Relaxed structures: Mo(110) on BaWO4(101) (scheelite structure)

The metal film is strained to fit the substrate, and the learned potential PET-MAD placed it. DFT then relaxed the substrate's upper half and the film's two nearest planes, with the rest of the film rigid.

The substrate's slab alone (12 Ba, 48 O and 12 W atoms), relaxed in r2SCAN+rVV10:
72
Lattice="2.1203 5.199 0 -20.1819 5.199 0 0 0 29.082" pbc="T T F"
O -14.711 4.12 5.5
O -7.277 4.12 5.5
O 0.157 4.12 5.5
Ba -12.169 4.893 5.621
Ba -4.735 4.893 5.621
Ba -17.483 10.092 5.621
O -10.06 3.437 5.849
O -2.626 3.437 5.849
O -15.374 8.636 5.849
O -4.798 1.242 6.377
O -17.546 6.441 6.377
O -10.112 6.441 6.377
W -8.46 3.404 6.611
W -1.026 3.404 6.611
W -13.774 8.603 6.611
O -0.538 1.693 6.879
O -13.286 6.892 6.879
O -5.852 6.892 6.879
O -12.799 3.645 7.792
O -5.365 3.645 7.792
O -18.113 8.844 7.792
W -4.781 1.962 7.989
W -17.529 7.161 7.989
W -10.095 7.161 7.989
O -15.927 4.262 8.184
O -8.493 4.262 8.184
O -1.059 4.262 8.184
O -3.159 2.045 8.727
O -15.907 7.244 8.727
O -8.473 7.244 8.727
O -18.598 6.19 9.04
O -11.164 6.19 9.04
O -3.73 6.19 9.04
Ba -1.073 0.438 9.259
Ba -13.821 5.637 9.259
Ba -6.387 5.637 9.259
Ba -10.03 4.102 10.472
Ba -2.595 4.102 10.472
Ba -15.343 9.301 10.472
O -12.694 3.572 10.755
O -5.26 3.572 10.755
O -18.008 8.771 10.755
O -7.951 2.498 11.037
O -0.517 2.498 11.037
O -13.265 7.697 11.037
O -15.38 5.473 11.587
O -7.946 5.473 11.587
O -0.512 5.473 11.587
W -6.33 2.579 11.783
W -19.078 7.778 11.783
W -11.644 7.778 11.783
O -18.481 6.098 11.97
O -11.047 6.098 11.97
O -3.613 6.098 11.97
O -10.568 2.85 12.878
O -3.134 2.85 12.878
O -15.882 8.049 12.878
W -2.661 1.138 13.157
W -15.409 6.337 13.157
W -7.975 6.337 13.157
O -6.324 3.281 13.402
O 1.11 3.281 13.402
O -11.638 8.48 13.402
O -1.061 1.097 13.915
O -13.808 6.296 13.915
O -6.374 6.296 13.915
Ba -11.694 4.843 14.132
Ba -4.26 4.843 14.132
Ba -17.007 10.042 14.132
O -16.592 5.635 14.275
O -9.158 5.635 14.275
O -1.724 5.635 14.275

The strained film alone (64 Mo atoms), relaxed in r2SCAN+rVV10:
64
Lattice="2.1203 5.199 0 -20.1819 5.199 0 0 0 29.082" pbc="T T F"
Mo -1.992 0.803 16.744
Mo -12.083 3.402 16.744
Mo -9.295 3.402 16.744
Mo -6.507 3.402 16.744
Mo -3.72 3.402 16.744
Mo -0.932 3.402 16.744
Mo -19.386 6.002 16.744
Mo -16.598 6.002 16.744
Mo -13.811 6.002 16.744
Mo -11.023 6.002 16.744
Mo -8.235 6.002 16.744
Mo -5.447 6.002 16.744
Mo -2.66 6.002 16.744
Mo -18.326 8.601 16.744
Mo -15.538 8.601 16.744
Mo -12.75 8.601 16.744
Mo -5.643 2.102 18.813
Mo -2.856 2.102 18.813
Mo -0.068 2.102 18.813
Mo -15.734 4.702 18.813
Mo -12.947 4.702 18.813
Mo -10.159 4.702 18.813
Mo -7.371 4.702 18.813
Mo -4.583 4.702 18.813
Mo -1.795 4.702 18.813
Mo 0.992 4.702 18.813
Mo -17.462 7.301 18.813
Mo -14.674 7.301 18.813
Mo -11.886 7.301 18.813
Mo -9.099 7.301 18.813
Mo -6.311 7.301 18.813
Mo -16.402 9.901 18.813
Mo -1.991 0.804 21.009
Mo -12.082 3.403 21.009
Mo -9.294 3.403 21.009
Mo -6.506 3.403 21.009
Mo -3.718 3.403 21.009
Mo -0.931 3.403 21.009
Mo -19.385 6.003 21.009
Mo -16.597 6.003 21.009
Mo -13.809 6.003 21.009
Mo -11.021 6.003 21.009
Mo -8.234 6.003 21.009
Mo -5.446 6.003 21.009
Mo -2.658 6.003 21.009
Mo -18.325 8.602 21.009
Mo -15.537 8.602 21.009
Mo -12.749 8.602 21.009
Mo -5.642 2.104 23.232
Mo -2.854 2.104 23.232
Mo -0.067 2.104 23.232
Mo -15.733 4.703 23.232
Mo -12.945 4.703 23.232
Mo -10.158 4.703 23.232
Mo -7.37 4.703 23.232
Mo -4.582 4.703 23.232
Mo -1.794 4.703 23.232
Mo 0.993 4.703 23.232
Mo -17.461 7.303 23.232
Mo -14.673 7.303 23.232
Mo -11.885 7.303 23.232
Mo -9.098 7.303 23.232
Mo -6.31 7.303 23.232
Mo -16.401 9.902 23.232
